Relaxed point defects in PbSnTi2O6 (P4mm)

Each is one defect in a periodic cell, named by the atoms that it adds and removes. Nearby atoms may have rearranged, and its site needn't be the most stable one. Unless it was free, the lattice is the bulk crystal's, which may come from another functional.

One Pb vacancy (O48Pb7Sn8Ti16, net moment 0.8 μB), relaxed in r2SCAN:
79
Lattice="-10.7989 0 0 0 -10.7989 0 16.1983 16.1983 9.1735" pbc="T T T"
Pb 0 -5.399 0.036
Pb -5.399 0 0.036
Pb -5.399 -5.399 0.05
O 0 -8.049 0.721
O 0 -2.75 0.721
O -8.049 0 0.721
O -2.75 0 0.721
O -5.399 -8.092 0.777
O -8.092 -5.399 0.777
O -2.707 -5.399 0.777
O -5.399 -2.707 0.777
Ti 0 -2.68 2.43
Ti -2.68 0 2.43
Ti 2.68 0 2.43
Ti 0 2.68 2.43
Ti -2.692 -5.399 2.493
Ti 2.692 -5.399 2.493
Ti -5.399 -2.692 2.493
Ti -5.399 2.692 2.493
O -4.035 -4.035 3.037
O -1.36 -4.026 3.017
O 1.36 -4.026 3.017
O 4.035 -4.035 3.037
O -4.026 -1.36 3.017
O -1.368 -1.368 3.009
O 1.368 -1.368 3.009
O 4.026 -1.36 3.017
O -4.026 1.36 3.017
O -1.368 1.368 3.009
O 1.368 1.368 3.009
O 4.026 1.36 3.017
O -4.035 4.035 3.037
O -1.36 4.026 3.017
O 1.36 4.026 3.017
O 4.035 4.035 3.037
Sn -2.692 -2.692 4.305
Sn 2.692 -2.692 4.305
Sn -2.692 2.692 4.305
Sn 2.692 2.692 4.305
Pb 0 0 4.601
Pb 5.399 0 4.617
Pb 0 5.399 4.617
Pb 5.399 5.399 4.623
O 5.399 2.678 5.332
O 2.678 5.399 5.332
O 8.12 5.399 5.332
O 5.399 8.12 5.332
O 2.692 0 5.381
O 8.107 0 5.381
O 0 2.692 5.381
O 0 8.107 5.381
Ti 5.399 2.748 7.065
Ti 10.799 2.705 7.108
Ti 2.748 5.399 7.065
Ti 8.051 5.399 7.065
Ti 5.399 8.051 7.065
Ti 10.799 8.094 7.108
Ti 2.705 10.799 7.108
Ti 8.094 10.799 7.108
O 3.977 3.977 7.492
O 6.821 3.977 7.492
O 3.977 6.821 7.492
O 6.821 6.821 7.492
O 9.443 4.042 7.635
O 12.154 4.042 7.635
O 9.443 6.757 7.635
O 12.154 6.757 7.635
O 4.042 9.443 7.635
O 6.757 9.443 7.635
O 9.428 9.428 7.646
O 12.17 9.428 7.646
O 4.042 12.154 7.635
O 6.757 12.154 7.635
O 9.428 12.17 7.646
O 12.17 12.17 7.646
Sn 8.034 8.034 8.86
Sn 13.564 8.034 8.86
Sn 8.034 13.564 8.86
Sn 13.564 13.564 8.86
